Relaxed crystal structures

Er2FeSi2 (C2/m), relaxed in r2SCAN:
{"group": "C2/m", "cell": {"a": 10.373, "b": 4.137, "c": 9.915, "beta": 118.42}, "sites": [["Er", "4i", -0.0023, 0, 0.1723], ["Er", "4i", 0.1884, 0, 0.6077], ["Fe", "4i", 0.2734, 0, 0.1329], ["Si", "4i", 0.3523, 0, 0.9365], ["Si", "4i", 0.4933, 0, 0.621]]}

HoAl2Si2 (P-3m1), relaxed in r2SCAN:
{"group": "P-3m1", "cell": {"a": 4.169, "c": 6.557}, "sites": [["Ho", "1a", 0, 0, 0], ["Al", "2d", "1/3", "2/3", 0.3564], ["Si", "2d", "1/3", "2/3", 0.7409]]}

Y4Al3Si (Imm2), relaxed in r2SCAN:
{"group": "Imm2", "cell": {"a": 3.975, "b": 4.348, "c": 22.386}, "sites": [["Y", "2a", 0, 0, 0], ["Y", "2a", 0, 0, 0.3951], ["Y", "2b", 0, 0.5, 0.1544], ["Y", "2b", 0, 0.5, 0.757], ["Al", "2a", 0, 0, 0.5423], ["Al", "2a", 0, 0, 0.86], ["Al", "2b", 0, 0.5, 0.6124], ["Si", "2b", 0, 0.5, 0.2899]]}
